Relaxed crystal structures

LaAl12O19 (P63mc), relaxed in r2SCAN:
{"group": "P6_3mc", "cell": {"a": 5.584, "c": 22.158}, "sites": [["La", "2b", "1/3", "2/3", -0.0001], ["Al", "2a", 0, 0, 0.0149], ["Al", "2a", 0, 0, 0.2513], ["Al", "2b", "1/3", "2/3", 0.2781], ["Al", "2b", "1/3", "2/3", 0.4416], ["Al", "2b", "1/3", "2/3", 0.5612], ["Al", "2b", "1/3", "2/3", 0.7244], ["Al", "6c", 0.1673, 0.8327, 0.8593], ["Al", "6c", 0.1692, 0.8308, 0.1438], ["O", "2a", 0, 0, 0.1019], ["O", "2a", 0, 0, 0.3968], ["O", "2b", "1/3", "2/3", 0.1956], ["O", "2b", "1/3", "2/3", 0.8069], ["O", "6c", 0.1545, 0.8455, 0.6985], ["O", "6c", 0.1557, 0.8443, 0.3023], ["O", "6c", 0.1815, 0.8185, 0.5022], ["O", "6c", 0.4968, 0.5032, 0.1028], ["O", "6c", 0.4969, 0.5031, 0.9002]]}

LaCu3Ru4O12 (Im-3), relaxed in PBEsol:
{"group": "Im-3", "cell": {"a": 7.422}, "sites": [["La", "2a", 0, 0, 0], ["Cu", "6b", 0, 0.5, 0.5], ["Ru", "8c", 0.25, 0.25, 0.25], ["O", "24g", 0, 0.1725, 0.3068]]}

La4MgTi3O12 (P-1), relaxed in r2SCAN:
{"group": "P-1", "cell": {"a": 5.581, "b": 5.601, "c": 7.882, "alpha": 89.6, "beta": 89.9, "gamma": 89.79}, "sites": [["La", "2i", 0.008, 0.4586, 0.2466], ["La", "2i", 0.4951, 0.9655, 0.2467], ["Mg", "1a", 0, 0, 0], ["Ti", "1b", 0, 0, 0.5], ["Ti", "1e", 0.5, 0.5, 0], ["Ti", "1h", 0.5, 0.5, 0.5], ["O", "2i", 0.0779, 0.9838, 0.7449], ["O", "2i", 0.2187, 0.7035, 0.0393], ["O", "2i", 0.2146, 0.7092, 0.4591], ["O", "2i", 0.2873, 0.2128, 0.4608], ["O", "2i", 0.2935, 0.2156, 0.0405], ["O", "2i", 0.4263, 0.4891, 0.7526]]}
